Relaxed structures from a DFT study of Mo(NtBu)2(NMe2)2 adsorbed on amorphous SiO2 with 4.1 Si-CH3 per nm²

They can include metastable forms and reference structures, such as a clean host or a free molecule. Learned potentials proposed many of the starting structures, and made any amorphous part.

A slab (C24H78MoN4O108Si58), relaxed in r2SCAN+rVV10 with the first 68 atoms held:
273
Lattice="16.9037 0 0 -0.0083 17.1644 0 0 0 35" pbc="T T F"
H 10.616 1.342 5
H 2.16 9.924 5
H 2.668 0.668 5.221
H 15.612 7.37 5.189
H 7.798 8.538 5.236
H 11.116 9.251 5.221
H 7.156 15.953 5.189
H 16.245 17.12 5.236
O 8.445 7.943 5.618
O 16.893 16.526 5.618
O 2.127 1.013 5.933
O 10.575 9.595 5.933
O 16.772 5.327 6.092
O 8.316 13.909 6.092
H 2.018 3.974 6.212
H 10.465 12.556 6.212
Si 10.798 1.415 6.449
Si 15.903 6.655 6.436
Si 2.342 9.997 6.449
Si 7.447 15.237 6.436
O 12.301 2.023 6.744
Si 9.534 8.569 6.654
O 3.845 10.605 6.744
Si 1.078 17.151 6.654
H 5.013 0.811 6.884
H 13.46 9.393 6.884
Si 1.007 4.649 7.027
Si 9.455 13.231 7.027
O 9.667 2.399 7.086
O 14.518 6.223 7.147
O 2.218 8.501 7.092
O 1.211 10.981 7.086
O 6.062 14.805 7.147
O 10.665 17.083 7.092
O 10.306 7.273 7.21
O 1.85 15.855 7.21
O 16.693 7.598 7.481
O 8.237 16.18 7.481
O 14.925 2.126 7.704
O 6.469 10.708 7.704
O 0.374 0.865 7.784
O 1.732 5.891 7.81
O 8.822 9.447 7.784
O 10.179 14.474 7.81
O 10.386 4.781 7.875
O 1.93 13.363 7.875
Si 13.327 1.973 8
O 0.263 3.551 7.951
Si 1.32 7.47 7.968
Si 4.871 10.555 8
O 8.71 12.133 7.951
Si 9.767 16.052 7.968
Si 16.445 2.143 8.301
Si 9.608 3.451 8.312
Si 10.825 6.255 8.346
Si 7.989 10.725 8.301
Si 1.152 12.034 8.312
Si 2.369 14.837 8.346
O 13.062 0.506 8.647
O 4.606 9.089 8.647
O 8.096 3.811 8.835
O 16.543 12.393 8.835
O 12.956 3.131 9.101
O 4.5 11.713 9.101
O 10.351 2.717 9.562
O 1.894 11.3 9.562
O 10.039 6.651 9.685
O 1.583 15.233 9.685
Si 5.172 0.889 8.333
Si 13.618 9.468 8.335
O 6.303 2.012 8.479
O 14.749 10.592 8.478
O 12.414 6.216 8.658
Si 14.001 6.533 8.667
O 3.958 14.799 8.659
Si 5.545 15.118 8.665
O 14.18 8.099 8.986
O 5.721 16.684 8.986
O 3.834 1.286 9.164
O 12.281 9.861 9.171
O 1.288 7.889 9.528
O 9.733 16.473 9.527
Si 7.008 2.906 9.595
Si 15.456 11.485 9.593
O 14.886 5.781 9.815
O 6.433 14.368 9.811
O 16.477 1.982 9.901
O 8.019 10.569 9.902
Si 13.23 0.086 10.204
Si 4.777 8.67 10.204
O 5.851 3.773 10.338
O 14.302 12.351 10.338
O 6.215 8.012 10.444
O 14.66 16.592 10.441
O 7.917 1.98 10.583
O 2.097 2.543 10.581
O 16.366 10.559 10.581
O 10.541 11.12 10.584
Si 3.279 1.435 10.681
Si 13.146 2.977 10.711
O 3.574 7.737 10.715
Si 11.725 10.013 10.688
Si 4.691 11.562 10.711
O 12.018 16.317 10.713
O 0.11 4.363 10.82
O 8.558 12.95 10.823
Si 9.479 2.345 10.916
Si 0.537 2.783 10.931
Si 1.023 10.925 10.915
Si 8.983 11.37 10.934
Si 15.476 4.875 11.026
Si 2.003 8.066 10.964
Si 7.02 13.466 11.026
Si 10.448 16.65 10.963
O 13.133 1.423 11.093
O 14.608 3.523 11.065
Si 10.098 7.361 11.133
O 4.681 10.008 11.093
O 6.149 12.116 11.066
Si 1.642 15.947 11.129
O 11.225 8.546 11.214
O 2.769 17.132 11.201
O 8.684 8.076 11.365
O 0.228 16.66 11.36
O 10.178 1.01 11.512
O 1.724 9.591 11.513
O 4.441 2.041 11.677
O 12.124 3.682 11.745
O 12.887 10.622 11.681
O 3.663 12.263 11.742
Si 5.212 3.484 11.808
O 9.377 3.662 11.849
Si 7.142 7.874 11.759
Si 13.66 12.062 11.807
O 0.92 12.246 11.844
Si 15.591 16.448 11.752
O 1.478 7.04 12.074
O 9.92 15.626 12.073
O 10.274 6.192 12.247
O 6.891 6.343 12.216
O 1.822 14.78 12.246
O 15.349 14.911 12.194
O 0.349 2.173 12.403
O 8.791 10.77 12.409
O 12.643 13.16 12.446
O 4.192 4.572 12.459
O 15.339 5.464 12.538
O 6.875 14.069 12.532
O 6.513 3.664 12.79
O 14.957 12.241 12.795
O 15.286 0.438 12.867
Si 9.721 4.821 12.933
O 6.829 9.036 12.866
Si 1.265 13.406 12.924
H 1.925 4.196 13.175
H 10.354 12.792 13.2
H 0.271 4.651 13.272
Si 6.91 5.17 13.332
H 8.706 13.272 13.301
Si 15.361 13.75 13.322
Si 12.181 3.574 13.406
Si 3.724 12.165 13.402
Si 16.169 1.683 13.505
Si 7.698 10.29 13.506
Si 1.731 6.573 13.626
Si 10.19 15.176 13.628
H 4.315 16.163 13.557
H 11.467 1.287 13.687
H 13.22 1.337 13.718
C 1.223 4.802 13.748
H 2.999 9.889 13.723
H 4.754 9.922 13.716
O 6.827 11.626 13.842
C 9.663 13.413 13.771
H 3.316 0.416 13.876
O 15.302 3.018 13.855
O 10.801 4.223 13.947
O 13.291 4.615 13.933
Si 14.9 4.609 13.896
O 8.422 5.109 13.865
O 2.341 12.809 13.943
O 4.821 13.223 13.919
Si 6.432 13.22 13.893
O 16.872 13.694 13.859
H 6.339 0.077 14.012
C 12.324 1.86 14.041
Si 4.228 5.171 14.018
O 3.34 6.53 14
Si 12.685 13.763 14.002
O 11.803 15.122 13.981
C 3.87 10.457 14.052
H 5.586 1.629 14.371
O 5.774 5.574 14.405
O 14.23 14.17 14.393
C 3.797 16.717 14.352
H 9.767 0.253 14.506
H 16.746 7.896 14.468
H 1.36 8.779 14.605
H 8.318 16.415 14.634
C 0.897 7.798 14.728
C 9.402 16.413 14.745
H 0.723 0.186 14.785
C 5.878 0.67 14.818
H 3.157 3.064 14.838
H 1.19 4.416 14.764
H 9.193 8.848 14.799
H 9.63 13.041 14.793
H 3.03 16.069 14.776
H 11.528 11.717 14.853
C 0.117 1.067 15.011
C 8.53 9.686 15.028
H 12.295 1.88 15.133
H 3.865 10.491 15.145
C 12.229 12.456 15.235
C 3.75 3.876 15.259
H 0.776 1.83 15.43
N 4.734 17.133 15.378
C 15.409 5.431 15.459
H 14.97 6.43 15.494
H 9.124 10.474 15.494
H 13.146 11.938 15.524
C 6.928 14.038 15.459
H 6.409 14.998 15.543
H 6.629 0.866 15.585
H 16.475 5.519 15.636
H 7.99 14.198 15.609
H 4.659 3.442 15.68
H 16.298 0.783 15.78
H 0.972 7.527 15.783
H 7.796 9.338 15.757
H 9.64 16.216 15.791
H 1.39 14.49 16.011
H 3.186 4.308 16.089
H 11.805 12.894 16.142
H 14.97 4.856 16.277
H 6.555 13.41 16.272
H 3.609 13.323 16.376
C 1.208 14.476 17.085
H 0.632 13.578 17.318
Mo 4.39 16.994 17.313
C 3.381 13.271 17.442
H 0.612 15.351 17.352
H 8.249 15.609 17.538
N 3.243 15.686 17.509
H 2.838 12.344 17.641
H 1.597 0.821 17.722
H 1.828 2.579 17.687
C 2.536 14.482 17.853
H 4.317 13.259 18.003
H 8.551 0.111 18.056
N 3.566 1.447 18.075
N 5.933 16.822 18.148
C 2.137 1.645 18.183
H 4.059 3.486 18.296
C 8.273 16.276 18.4
H 5.376 2.348 18.631
H 6.473 14.223 18.627
C 4.304 2.507 18.731
H 9.039 15.924 19.095
C 6.898 16.295 19.077
H 1.828 1.722 19.237
C 2.271 14.463 19.362
C 6.511 14.876 19.5
H 1.711 13.567 19.638
H 1.692 15.341 19.655
H 4.058 2.554 19.803
H 3.212 14.471 19.913
H 7.223 1.064 20.009
H 5.527 14.879 19.971
H 7.239 14.472 20.208
C 6.94 0.052 20.303
H 5.955 0.091 20.771
H 7.656 16.852 21.035

A slab (C24H78MoN4O108Si58), relaxed in r2SCAN+rVV10 with the first 68 atoms held:
273
Lattice="16.9037 0 0 -0.0083 17.1644 0 0 0 35" pbc="T T F"
H 10.616 1.342 5
H 2.16 9.924 5
H 2.668 0.668 5.221
H 15.612 7.37 5.189
H 7.798 8.538 5.236
H 11.116 9.251 5.221
H 7.156 15.953 5.189
H 16.245 17.12 5.236
O 8.445 7.943 5.618
O 16.893 16.526 5.618
O 2.127 1.013 5.933
O 10.575 9.595 5.933
O 16.772 5.327 6.092
O 8.316 13.909 6.092
H 2.018 3.974 6.212
H 10.465 12.556 6.212
Si 10.798 1.415 6.449
Si 15.903 6.655 6.436
Si 2.342 9.997 6.449
Si 7.447 15.237 6.436
O 12.301 2.023 6.744
Si 9.534 8.569 6.654
O 3.845 10.605 6.744
Si 1.078 17.151 6.654
H 5.013 0.811 6.884
H 13.46 9.393 6.884
Si 1.007 4.649 7.027
Si 9.455 13.231 7.027
O 9.667 2.399 7.086
O 14.518 6.223 7.147
O 2.218 8.501 7.092
O 1.211 10.981 7.086
O 6.062 14.805 7.147
O 10.665 17.083 7.092
O 10.306 7.273 7.21
O 1.85 15.855 7.21
O 16.693 7.598 7.481
O 8.237 16.18 7.481
O 14.925 2.126 7.704
O 6.469 10.708 7.704
O 0.374 0.865 7.784
O 1.732 5.891 7.81
O 8.822 9.447 7.784
O 10.179 14.474 7.81
O 10.386 4.781 7.875
O 1.93 13.363 7.875
Si 13.327 1.973 8
O 0.263 3.551 7.951
Si 1.32 7.47 7.968
Si 4.871 10.555 8
O 8.71 12.133 7.951
Si 9.767 16.052 7.968
Si 16.445 2.143 8.301
Si 9.608 3.451 8.312
Si 10.825 6.255 8.346
Si 7.989 10.725 8.301
Si 1.152 12.034 8.312
Si 2.369 14.837 8.346
O 13.062 0.506 8.647
O 4.606 9.089 8.647
O 8.096 3.811 8.835
O 16.543 12.393 8.835
O 12.956 3.131 9.101
O 4.5 11.713 9.101
O 10.351 2.717 9.562
O 1.894 11.3 9.562
O 10.039 6.651 9.685
O 1.583 15.233 9.685
Si 5.169 0.889 8.334
Si 13.618 9.47 8.335
O 6.294 2.017 8.485
O 14.747 10.595 8.479
O 12.414 6.218 8.658
Si 14.001 6.535 8.665
O 3.958 14.799 8.659
Si 5.545 15.118 8.666
O 14.181 8.101 8.985
O 5.723 16.684 8.985
O 3.826 1.278 9.16
O 12.283 9.862 9.172
O 1.286 7.894 9.526
O 9.735 16.471 9.528
Si 7.005 2.91 9.598
Si 15.455 11.487 9.595
O 14.889 5.782 9.809
O 6.431 14.367 9.813
O 16.477 1.984 9.902
O 8.017 10.567 9.902
Si 13.233 0.089 10.205
Si 4.777 8.666 10.202
O 5.854 3.781 10.344
O 14.302 12.355 10.341
O 6.215 8.007 10.438
O 14.666 16.602 10.449
O 7.916 1.981 10.582
O 2.095 2.538 10.584
O 16.365 10.56 10.581
O 10.542 11.123 10.578
Si 3.279 1.431 10.68
Si 13.145 2.98 10.711
O 3.571 7.736 10.713
Si 11.725 10.016 10.688
Si 4.689 11.556 10.709
O 12.023 16.319 10.714
O 0.11 4.365 10.822
O 8.555 12.946 10.824
Si 9.478 2.344 10.916
Si 0.536 2.784 10.935
Si 1.022 10.928 10.915
Si 8.983 11.366 10.931
Si 15.475 4.879 11.023
Si 2.001 8.071 10.961
Si 7.018 13.462 11.026
Si 10.451 16.648 10.963
O 13.132 1.426 11.094
O 14.606 3.528 11.064
Si 10.1 7.36 11.133
O 4.686 10.002 11.092
O 6.145 12.113 11.07
Si 1.647 15.942 11.132
O 11.223 8.55 11.215
O 2.776 17.126 11.206
O 8.684 8.069 11.365
O 0.236 16.66 11.369
O 10.177 1.008 11.512
O 1.725 9.595 11.512
O 4.447 2.038 11.665
O 12.121 3.683 11.746
O 12.884 10.63 11.683
O 3.655 12.249 11.739
Si 5.21 3.483 11.812
O 9.375 3.662 11.848
Si 7.141 7.866 11.754
Si 13.658 12.071 11.809
O 0.914 12.247 11.845
Si 15.597 16.458 11.761
O 1.466 7.048 12.068
O 9.926 15.619 12.071
O 10.281 6.191 12.246
O 6.884 6.335 12.205
O 1.828 14.772 12.245
O 15.35 14.922 12.203
O 0.349 2.183 12.41
O 8.799 10.757 12.404
O 12.641 13.169 12.448
O 4.186 4.56 12.473
O 15.329 5.478 12.53
O 6.877 14.056 12.537
O 6.511 3.661 12.793
O 14.955 12.25 12.798
O 15.296 0.447 12.878
Si 9.719 4.822 12.93
O 6.83 9.026 12.864
Si 1.266 13.403 12.93
H 1.911 4.207 13.19
H 10.361 12.774 13.202
H 0.262 4.693 13.267
Si 6.907 5.169 13.329
H 8.71 13.242 13.288
Si 15.361 13.758 13.329
Si 12.178 3.579 13.407
Si 3.717 12.134 13.398
Si 16.165 1.705 13.514
Si 7.712 10.27 13.503
Si 1.734 6.593 13.621
Si 10.177 15.159 13.625
H 11.457 1.298 13.706
H 13.211 1.337 13.716
H 3.009 9.846 13.683
H 4.762 9.903 13.718
H 4.605 16.885 13.679
O 15.289 3.038 13.845
C 1.212 4.828 13.753
C 9.662 13.393 13.764
H 3.198 0.756 13.891
O 10.793 4.219 13.948
O 13.279 4.631 13.93
Si 14.889 4.628 13.889
O 8.421 5.12 13.859
O 6.851 11.607 13.853
O 2.341 12.791 13.942
O 4.83 13.175 13.915
Si 6.44 13.196 13.891
O 16.874 13.697 13.864
C 12.323 1.866 14.047
Si 4.222 5.189 14.022
O 3.348 6.558 13.971
C 3.863 10.423 14.038
Si 12.682 13.765 14.007
O 11.785 15.116 14.001
C 4.125 0.417 14.378
O 5.775 5.579 14.403
O 14.226 14.179 14.395
H 4.775 1.279 14.518
H 16.751 7.909 14.475
H 8.275 16.442 14.49
H 9.773 0.214 14.568
H 1.359 8.803 14.599
C 0.905 7.819 14.727
C 9.34 16.385 14.722
H 0.733 0.259 14.833
H 1.162 4.448 14.77
H 9.21 8.812 14.774
H 9.623 13.025 14.787
H 3.69 15 14.825
H 3.048 3.179 14.938
H 11.536 11.71 14.85
C 0.093 1.119 15.043
C 8.553 9.651 15.015
H 2.151 15.848 14.986
H 12.306 1.891 15.14
H 3.832 10.447 15.13
C 12.236 12.449 15.234
H 7.589 1.438 15.318
C 3.717 3.956 15.304
H 6.928 3.073 15.407
H 0.719 1.897 15.488
C 15.394 5.457 15.451
H 14.944 6.451 15.484
H 9.155 10.433 15.482
H 13.155 11.932 15.517
C 6.921 14.025 15.459
C 3.127 15.685 15.466
H 16.459 5.556 15.627
H 7.976 14.23 15.599
H 6.367 14.964 15.557
N 3.838 16.937 15.643
H 4.604 3.462 15.708
H 7.824 9.301 15.747
H 16.26 0.807 15.787
H 0.989 7.549 15.781
H 9.45 16.139 15.78
C 7.577 2.354 15.909
H 8.587 2.77 15.94
H 3.224 4.456 16.141
H 11.813 12.88 16.145
H 14.96 4.88 16.272
H 6.59 13.374 16.273
H 2.953 15.197 16.424
N 5.715 1.554 17.205
C 7.054 2.075 17.322
Mo 4.379 0.432 17.414
H 7.949 0.117 17.507
H 6.345 4.107 17.606
H 4.729 13.602 17.77
C 7.956 1.07 18.038
H 8.982 1.441 18.087
C 6.988 3.386 18.116
N 2.913 1.453 18.25
H 7.985 3.822 18.209
H 0.822 1.206 18.319
H 3.817 3.333 18.347
H 2.042 3.37 18.275
H 6.963 14.76 18.322
H 1.744 16.867 18.347
N 4.694 16.177 18.398
C 1.739 0.736 18.701
C 2.912 2.831 18.681
C 4.401 13.822 18.788
H 3.315 13.928 18.779
H 7.594 0.897 19.053
H 6.588 3.206 19.115
C 6.58 14.946 19.327
C 5.058 15.115 19.291
H 4.664 12.981 19.433
H 7.053 15.851 19.71
H 1.674 0.718 19.799
H 2.855 2.906 19.777
H 6.858 14.109 19.971
C 4.537 15.451 20.693
H 3.453 15.572 20.674
H 4.981 16.383 21.045
H 4.788 14.654 21.397

A slab (C24H78MoN4O108Si58), relaxed in r2SCAN+rVV10 with the first 68 atoms held:
273
Lattice="16.9037 0 0 -0.0083 17.1644 0 0 0 35" pbc="T T F"
H 10.616 1.342 5
H 2.16 9.924 5
H 2.668 0.668 5.221
H 15.612 7.37 5.189
H 7.798 8.538 5.236
H 11.116 9.251 5.221
H 7.156 15.953 5.189
H 16.245 17.12 5.236
O 8.445 7.943 5.618
O 16.893 16.526 5.618
O 2.127 1.013 5.933
O 10.575 9.595 5.933
O 16.772 5.327 6.092
O 8.316 13.909 6.092
H 2.018 3.974 6.212
H 10.465 12.556 6.212
Si 10.798 1.415 6.449
Si 15.903 6.655 6.436
Si 2.342 9.997 6.449
Si 7.447 15.237 6.436
O 12.301 2.023 6.744
Si 9.534 8.569 6.654
O 3.845 10.605 6.744
Si 1.078 17.151 6.654
H 5.013 0.811 6.884
H 13.46 9.393 6.884
Si 1.007 4.649 7.027
Si 9.455 13.231 7.027
O 9.667 2.399 7.086
O 14.518 6.223 7.147
O 2.218 8.501 7.092
O 1.211 10.981 7.086
O 6.062 14.805 7.147
O 10.665 17.083 7.092
O 10.306 7.273 7.21
O 1.85 15.855 7.21
O 16.693 7.598 7.481
O 8.237 16.18 7.481
O 14.925 2.126 7.704
O 6.469 10.708 7.704
O 0.374 0.865 7.784
O 1.732 5.891 7.81
O 8.822 9.447 7.784
O 10.179 14.474 7.81
O 10.386 4.781 7.875
O 1.93 13.363 7.875
Si 13.327 1.973 8
O 0.263 3.551 7.951
Si 1.32 7.47 7.968
Si 4.871 10.555 8
O 8.71 12.133 7.951
Si 9.767 16.052 7.968
Si 16.445 2.143 8.301
Si 9.608 3.451 8.312
Si 10.825 6.255 8.346
Si 7.989 10.725 8.301
Si 1.152 12.034 8.312
Si 2.369 14.837 8.346
O 13.062 0.506 8.647
O 4.606 9.089 8.647
O 8.096 3.811 8.835
O 16.543 12.393 8.835
O 12.956 3.131 9.101
O 4.5 11.713 9.101
O 10.351 2.717 9.562
O 1.894 11.3 9.562
O 10.039 6.651 9.685
O 1.583 15.233 9.685
Si 5.174 0.885 8.334
Si 13.615 9.468 8.333
O 6.309 2.005 8.478
O 14.747 10.591 8.475
O 12.414 6.216 8.659
Si 14.001 6.535 8.665
O 3.958 14.798 8.658
Si 5.544 15.115 8.666
O 14.176 8.101 8.987
O 5.725 16.68 8.986
O 3.838 1.28 9.169
O 12.272 9.859 9.16
O 1.284 7.885 9.531
O 9.739 16.469 9.529
Si 7.013 2.901 9.593
Si 15.449 11.49 9.588
O 14.893 5.785 9.808
O 6.43 14.363 9.812
O 16.481 1.983 9.901
O 8.014 10.565 9.901
Si 13.234 0.092 10.204
Si 4.772 8.666 10.203
O 5.856 3.765 10.336
O 14.285 12.363 10.313
O 6.208 8 10.44
O 14.669 16.607 10.437
O 7.923 1.979 10.584
O 2.102 2.539 10.583
O 16.356 10.567 10.582
O 10.536 11.119 10.582
Si 3.283 1.43 10.687
Si 13.152 2.984 10.711
O 3.567 7.737 10.715
Si 11.72 10.013 10.678
Si 4.686 11.558 10.711
O 12.027 16.318 10.716
O 0.118 4.366 10.814
O 8.553 12.945 10.823
Si 9.484 2.343 10.918
Si 0.542 2.786 10.93
Si 1.016 10.928 10.913
Si 8.977 11.364 10.934
Si 15.484 4.882 11.02
Si 1.997 8.067 10.969
Si 7.015 13.459 11.026
Si 10.455 16.647 10.965
O 13.132 1.429 11.093
O 14.615 3.53 11.058
Si 10.097 7.362 11.131
O 4.678 10.003 11.092
O 6.146 12.108 11.066
Si 1.645 15.943 11.132
O 11.224 8.549 11.213
O 2.772 17.128 11.212
O 8.682 8.076 11.359
O 0.231 16.654 11.37
O 10.184 1.006 11.513
O 1.714 9.594 11.512
O 4.447 2.033 11.681
O 12.135 3.694 11.747
O 12.887 10.628 11.66
O 3.66 12.258 11.745
Si 5.221 3.474 11.807
Si 7.14 7.861 11.75
Si 13.65 12.075 11.786
O 0.915 12.247 11.845
Si 15.589 16.464 11.755
O 9.389 3.659 11.854
O 1.477 7.053 12.092
O 9.933 15.62 12.076
O 10.277 6.197 12.247
O 6.905 6.326 12.201
O 1.827 14.773 12.245
O 15.319 14.938 12.212
O 0.351 2.182 12.404
O 4.206 4.57 12.448
O 8.783 10.758 12.407
O 15.346 5.483 12.526
O 12.628 13.152 12.45
O 6.87 14.054 12.535
O 6.521 3.652 12.791
O 14.959 12.261 12.753
O 15.286 0.458 12.864
Si 9.73 4.823 12.933
O 6.819 9.02 12.858
Si 1.261 13.406 12.927
H 1.931 4.194 13.16
H 10.352 12.779 13.174
H 0.28 4.662 13.271
Si 6.921 5.16 13.326
H 8.699 13.24 13.284
Si 15.35 13.758 13.318
Si 12.197 3.597 13.409
Si 3.714 12.156 13.407
Si 16.162 1.708 13.502
H 15.034 9.133 13.495
Si 7.689 10.272 13.499
Si 1.75 6.571 13.639
Si 10.176 15.154 13.63
H 11.466 1.323 13.718
H 13.22 1.348 13.712
C 1.237 4.801 13.742
H 2.979 9.884 13.707
H 4.734 9.905 13.709
O 15.29 3.041 13.834
O 6.82 11.607 13.843
C 9.656 13.388 13.752
Si 14.908 4.638 13.889
O 13.297 4.653 13.928
O 8.431 5.106 13.866
O 2.33 12.799 13.947
O 4.816 13.207 13.93
Si 6.426 13.2 13.89
O 16.863 13.704 13.851
O 10.813 4.237 13.95
Si 4.246 5.165 14.007
O 3.365 6.522 13.99
C 3.852 10.443 14.046
Si 12.67 13.735 14.015
O 11.783 15.094 14.013
C 12.339 1.885 14.051
H 13.693 10.076 14.15
O 5.79 5.572 14.399
C 14.406 9.274 14.387
H 16.637 10.614 14.368
O 14.217 14.137 14.403
H 8.296 16.492 14.464
H 9.828 0.199 14.608
H 16.811 7.916 14.593
H 13.837 8.361 14.561
H 1.458 8.739 14.708
C 9.349 16.385 14.729
H 0.752 0.262 14.792
H 3.1 3.108 14.84
H 1.205 4.409 14.756
C 0.968 7.767 14.795
H 9.154 8.799 14.786
H 11.534 11.664 14.83
H 9.63 13.003 14.77
C 0.09 1.1 15.023
C 8.516 9.656 15.017
H 12.333 1.912 15.144
H 3.841 10.466 15.138
C 3.79 3.852 15.233
C 12.2 12.422 15.24
C 16.106 10.719 15.324
H 15.563 11.673 15.302
H 0.685 1.886 15.491
H 4.708 3.34 15.531
C 15.434 5.43 15.456
N 15.219 9.592 15.542
H 9.138 10.425 15.479
C 6.937 14.021 15.454
H 6.499 15.02 15.487
H 16.5 5.562 15.604
H 14.948 6.403 15.564
H 13.105 11.921 15.592
H 8.003 14.108 15.63
H 16.26 0.75 15.752
H 12.039 6.481 15.788
H 1.057 7.451 15.837
H 7.779 9.328 15.753
H 9.417 16.113 15.784
H 3.352 4.283 16.136
H 11.4 8.926 16.096
H 16.857 10.786 16.115
H 11.714 12.859 16.117
H 15.053 4.799 16.264
H 6.497 13.448 16.273
C 11.875 6.33 16.856
H 10.841 6.011 17.004
H 12.537 5.526 17.188
C 11.235 8.737 17.159
H 10.188 8.462 17.305
N 13.528 7.999 17.387
Mo 14.9 9.09 17.417
H 14.306 13.061 17.358
C 12.161 7.616 17.64
H 11.442 9.657 17.708
H 0.489 6.26 18.106
H 15.887 12.928 18.136
N 16.455 8.147 18.188
H 1.631 8.497 18.173
H 15.625 6.229 18.259
N 14.659 10.577 18.32
C 14.813 12.986 18.322
H 0.628 9.943 18.366
H 12.302 11.867 18.361
C 16.524 6.755 18.57
C 0.712 8.889 18.633
H 14.607 13.893 18.894
C 11.975 7.381 19.141
C 14.337 11.744 19.088
C 12.825 11.82 19.318
H 10.948 7.077 19.356
H 12.65 6.597 19.489
H 16.637 6.647 19.659
H 12.196 8.296 19.694
H 0.834 8.824 19.725
H 12.479 10.935 19.856
H 12.567 12.707 19.902
H 16.145 11.597 20.276
C 15.066 11.653 20.435
H 14.751 10.758 20.973
H 14.848 12.529 21.049
